Relaxed surfaces of PbThCe2Ge4O16 (C2)

Miller indices refer to the conventional cell with roughly a = 7.1 Å, b = 11.3 Å, c = 7.1 Å, beta = 90.1°. A slab's termination, or an adsorbate's site, needn't be the most stable one. Unless it was free, the lattice is the bulk crystal's, which may come from another functional.

A (010) slab with CH3 added as an adsorbate (CCe4Ge8H3O32Pb2Th2, net moment 1 μB), relaxed in r2SCAN with the first 16 atoms held:
52
Lattice="7.144 0 0 0.0041 7.1491 0 0 0 26.0172" pbc="T T F"
O 1.964 0.183 6.586
O 1.632 3.281 6.585
O 5.511 3.866 6.584
O 5.182 6.966 6.587
Ge 1.81 1.734 7.41
Ce 5.412 1.817 7.448
Ce 1.736 5.332 7.45
Ge 5.336 5.414 7.41
O 0.285 1.472 8.3
O 3.325 2.012 8.318
O 3.823 5.137 8.32
O 6.862 5.676 8.298
O 5.671 3.232 9.338
O 1.477 3.918 9.338
O 5.106 0.349 9.461
O 2.042 6.801 9.46
Ge 7.145 3.573 10.236
Pb 0.005 0.013 10.262
Th 3.57 3.57 10.294
Ge 3.579 7.145 10.33
O 0.394 2.06 11.111
O 6.825 5.104 11.113
O 3.242 1.461 11.239
O 3.908 5.694 11.275
O 5.802 0.323 12.184
O 5.122 3.289 12.15
O 2.123 3.818 12.272
O 1.482 6.806 12.298
Ge 5.413 1.812 13.062
Ce 5.429 5.435 13.118
Ce 1.783 1.705 13.162
Ge 1.774 5.307 13.169
O 3.911 1.426 13.925
O 6.865 2.124 14.019
O 0.286 4.935 14.026
O 3.224 5.476 14.191
O 5.08 3.941 14.848
O 5.729 6.84 15.019
O 1.512 0.271 15.062
O 2.079 3.197 15.315
Ge 3.534 4.111 15.71
Pb 3.678 0.24 15.924
Th 7.001 3.455 16.026
Ge 0.054 7.046 16.042
O 6.973 1.375 16.947
O 4.326 2.822 16.914
O 3.523 5.401 16.902
O 0.193 5.514 16.868
C 3.946 2.77 18.289
H 2.907 2.44 18.403
H 4.048 3.755 18.746
H 4.602 2.058 18.797

A (010) slab with CH3 added as an adsorbate (CCe4Ge8H3O32Pb2Th2, net moment 1 μB), relaxed in r2SCAN with the first 16 atoms held:
52
Lattice="7.144 0 0 0.0041 7.1491 0 0 0 26.0172" pbc="T T F"
O 6.969 1.538 6.584
O 0.182 5.61 6.586
O 3.759 2.026 6.688
O 3.391 5.124 6.688
Ge 0.001 -0.001 7.374
Th 0.002 3.574 7.537
Ge 3.575 3.575 7.578
Pb 3.572 0.002 7.664
O 1.513 0.297 8.348
O 5.636 6.852 8.347
O 2.082 3.282 8.491
O 5.067 3.868 8.493
O 3.898 1.406 9.51
O 6.884 2.107 9.51
O 0.264 5.042 9.511
O 3.25 5.743 9.51
Ce 1.811 1.769 10.394
Ge 5.385 1.785 10.377
Ge 1.763 5.365 10.385
Ce 5.337 5.38 10.387
O 5.702 0.291 11.261
O 5.023 3.257 11.291
O 2.127 3.895 11.299
O 1.436 6.863 11.262
O 3.231 1.462 12.353
O 0.405 2.132 12.367
O 6.749 5.026 12.376
O 3.91 5.684 12.354
Pb 7.119 0.018 13.134
Ge 3.579 0.001 13.257
Th 3.591 3.569 13.271
Ge 7.14 3.575 13.299
O 5.03 0.353 14.209
O 5.696 3.17 14.226
O 2.119 6.827 14.219
O 1.45 3.938 14.25
O 3.272 2.111 15.326
O 3.829 5.035 15.281
O 0.328 1.498 15.582
O 6.838 5.583 15.556
Ce 1.757 5.505 16.002
Ce 5.357 1.658 16.098
Ge 1.802 2.094 16.284
Ge 5.272 5.238 16.324
O 1.692 3.622 17.112
O 5.38 3.652 17.084
O 4.99 6.794 17.106
O 2.035 0.655 17.399
C 2.498 0.84 18.744
H 3.543 0.532 18.823
H 2.386 1.883 19.043
H 1.897 0.218 19.409

A (010) slab with CH3 added as an adsorbate (CCe4Ge8H3O32Pb2Th2, net moment 1 μB), relaxed in r2SCAN with the first 16 atoms held:
52
Lattice="7.144 0 0 0.0041 7.1491 0 0 0 26.0172" pbc="T T F"
O 1.964 0.183 6.586
O 1.632 3.281 6.585
O 5.511 3.866 6.584
O 5.182 6.966 6.587
Ge 1.81 1.734 7.41
Ce 5.412 1.817 7.448
Ce 1.736 5.332 7.45
Ge 5.336 5.414 7.41
O 0.285 1.472 8.3
O 3.325 2.012 8.318
O 3.823 5.137 8.32
O 6.862 5.676 8.298
O 5.671 3.232 9.338
O 1.477 3.918 9.338
O 5.106 0.349 9.461
O 2.042 6.801 9.46
Ge 7.145 3.574 10.236
Pb 0.004 0.013 10.265
Th 3.57 3.571 10.293
Ge 3.579 7.145 10.329
O 0.39 2.061 11.112
O 6.824 5.104 11.114
O 3.241 1.461 11.238
O 3.908 5.694 11.273
O 5.799 0.324 12.186
O 5.119 3.292 12.155
O 2.119 3.818 12.271
O 1.478 6.806 12.295
Ge 5.412 1.813 13.064
Ce 5.425 5.435 13.119
Ce 1.781 1.706 13.158
Ge 1.772 5.307 13.168
O 3.909 1.431 13.926
O 6.863 2.13 14.019
O 0.283 4.94 14.026
O 3.225 5.479 14.184
O 5.078 3.94 14.861
O 5.722 6.841 15.02
O 1.509 0.275 15.061
O 2.074 3.205 15.307
Ge 3.528 4.119 15.71
Pb 3.678 0.25 15.926
Th 7.007 3.459 16.025
Ge 0.05 7.05 16.04
O 6.962 1.379 16.943
O 4.286 2.829 16.932
O 3.499 5.411 16.898
O 0.188 5.518 16.867
H 2.783 2.488 18.347
C 3.843 2.764 18.286
H 4.434 2.005 18.804
H 3.975 3.729 18.777
